Relaxed point defects in ScPd2In (Fm-3m)

Each is one defect in a periodic cell, named by the atoms that it adds and removes. Nearby atoms may have rearranged, and its site needn't be the most stable one. Unless it was free, the lattice is the bulk crystal's, which may come from another functional.

One In vacancy (In15Pd32Sc16), relaxed in r2SCAN:
63
Lattice="-6.5312 6.5312 -6.5312 6.5312 6.5312 -6.5312 6.5312 -6.5312 -6.5312" pbc="T T T"
Pd 1.633 1.633 -14.694
Pd 4.898 1.633 -14.694
Pd 1.633 4.898 -14.694
Pd 4.898 4.898 -14.694
In 3.266 0.008 -13.054
In 0.008 3.266 -13.054
In 6.523 3.266 -13.054
In 3.266 6.523 -13.054
Sc 3.266 3.266 -13.02
Pd 1.633 -1.631 -11.43
Pd 4.898 -1.631 -11.43
Pd -1.631 1.633 -11.43
Pd 8.163 1.633 -11.43
Pd 1.67 1.67 -11.392
Pd 4.861 1.67 -11.392
Pd -1.631 4.898 -11.43
Pd 1.67 4.861 -11.392
Pd 4.861 4.861 -11.392
Pd 8.163 4.898 -11.43
Pd 1.633 8.163 -11.43
Pd 4.898 8.163 -11.43
In 0.008 0.008 -9.797
Sc 3.266 0.043 -9.797
In 6.523 0.008 -9.797
Sc 9.797 0 -9.797
Sc 0.043 3.266 -9.797
Sc 6.489 3.266 -9.797
In 0.008 6.523 -9.797
Sc 3.266 6.489 -9.797
In 6.523 6.523 -9.797
Sc 0 9.797 -9.797
Pd 1.633 -1.631 -8.164
Pd 4.898 -1.631 -8.164
Pd -1.631 1.633 -8.164
Pd 8.163 1.633 -8.164
Pd 1.67 1.67 -8.201
Pd 4.861 1.67 -8.201
Pd -1.631 4.898 -8.164
Pd 1.67 4.861 -8.201
Pd 4.861 4.861 -8.201
Pd 8.163 4.898 -8.164
Pd 1.633 8.163 -8.164
Pd 4.898 8.163 -8.164
Sc 3.266 3.266 -6.574
Sc 3.266 -3.266 -6.531
Sc 0 0 -6.531
In 3.266 0.008 -6.539
Sc 6.531 0 -6.531
Sc -3.266 3.266 -6.531
In 0.008 3.266 -6.539
In 6.523 3.266 -6.539
Sc 0 6.531 -6.531
In 3.266 6.523 -6.539
Pd 1.633 1.633 -4.9
Pd 4.898 1.633 -4.9
Pd 1.633 4.898 -4.9
Pd 4.898 4.898 -4.9
In 3.266 -3.266 -3.266
Sc 3.266 0 -3.266
In -3.266 3.266 -3.266
Sc 0 3.266 -3.266
In 3.266 3.266 -3.266
Sc 0 0 0
